Relaxed surfaces of AlSbO4 (Cmmm)

Miller indices refer to the conventional cell with roughly a = 6.4 Å, b = 6.3 Å, c = 3.0 Å. A slab's termination, or an adsorbate's site, needn't be the most stable one. Unless it was free, the lattice is the bulk crystal's, which may come from another functional.

A (100) slab (5 Al, 20 O and 5 Sb atoms), relaxed in r2SCAN:
30
Lattice="3.0159 0 0 0 6.2871 0 0 0 29.787" pbc="T T F"
O 0 0 7.084
Sb 1.508 0 8.306
O 1.508 1.995 8.347
O 1.508 4.292 8.347
Al 0 3.144 8.568
O 0 0 9.696
O 0 3.144 10.4
Al 0 0 11.606
O 1.508 1.199 11.658
Sb 1.508 3.144 11.705
O 1.508 5.088 11.658
O 0 3.144 12.986
O 0 0 13.584
Sb 1.508 0 14.893
O 1.508 1.956 14.893
Al 0 3.144 14.893
O 1.508 4.331 14.893
O 0 0 16.203
O 0 3.144 16.801
O 1.508 1.199 18.129
Sb 1.508 3.144 18.081
O 1.508 5.088 18.129
Al 0 0 18.181
O 0 3.144 19.387
O 0 0 20.091
Al 0 3.144 21.219
O 1.508 1.995 21.44
O 1.508 4.292 21.44
Sb 1.508 0 21.481
O 0 0 22.703
